Relaxed surfaces of Sr2RhCd (P21/m)

Miller indices refer to the conventional cell with roughly a = 6.5 Å, b = 4.4 Å, c = 8.9 Å, beta = 110.5°. A slab's termination, or an adsorbate's site, needn't be the most stable one. Unless it was free, the lattice is the bulk crystal's, which may come from another functional.

A (10-1) slab (6 Cd, 6 Rh and 12 Sr atoms), relaxed in r2SCAN:
24
Lattice="4.4504 0 0 0 9.0058 0 0 0 30.8353" pbc="T T F"
Sr 3.338 3.061 7.737
Sr 3.338 8.066 7.761
Cd 1.113 5.58 8.368
Rh 1.113 1.069 8.891
Rh 3.338 5.573 9.91
Cd 3.338 1.05 10.384
Sr 1.113 3.519 10.965
Sr 1.113 7.594 11.067
Sr 3.338 5.654 13.704
Sr 3.338 0.8 13.816
Cd 1.113 3.266 14.523
Rh 1.113 7.698 14.752
Rh 3.338 3.221 16.083
Cd 3.338 7.652 16.312
Sr 1.113 1.112 17.02
Sr 1.113 5.264 17.131
Sr 3.338 3.324 19.768
Sr 3.338 7.399 19.871
Cd 1.113 0.862 20.452
Rh 1.113 5.345 20.926
Rh 3.338 0.844 21.944
Cd 3.338 5.338 22.467
Sr 1.113 2.852 23.074
Sr 1.113 7.857 23.098

A (20-1) slab (8 Cd, 8 Rh and 16 Sr atoms), relaxed in r2SCAN:
32
Lattice="4.4504 0 0 0 16.7544 0 0 0 28.3032" pbc="T T F"
Cd 1.113 5.955 7.775
Sr 3.338 3.406 8.012
Sr 3.338 16.428 9.274
Rh 3.338 6.422 9.368
Sr 1.113 8.625 9.519
Rh 1.113 1.893 9.73
Cd 1.113 14.356 10.685
Sr 1.113 4.869 10.907
Sr 3.338 11.817 10.913
Cd 3.338 2.385 11.155
Rh 3.338 14.824 12.147
Sr 3.338 7.789 12.517
Rh 1.113 10.154 12.476
Sr 1.113 0.339 12.57
Sr 1.113 13.228 13.817
Cd 3.338 10.685 13.969
Cd 1.113 5.936 14.334
Sr 3.338 3.393 14.487
Sr 3.338 16.281 15.733
Rh 3.338 6.467 15.827
Sr 1.113 8.831 15.786
Rh 1.113 1.797 16.156
Cd 1.113 14.236 17.148
Sr 1.113 4.804 17.39
Sr 3.338 11.752 17.396
Cd 3.338 2.264 17.618
Rh 3.338 14.728 18.573
Sr 3.338 7.996 18.784
Rh 1.113 10.198 18.935
Sr 1.113 0.193 19.029
Sr 1.113 13.215 20.291
Cd 3.338 10.665 20.529
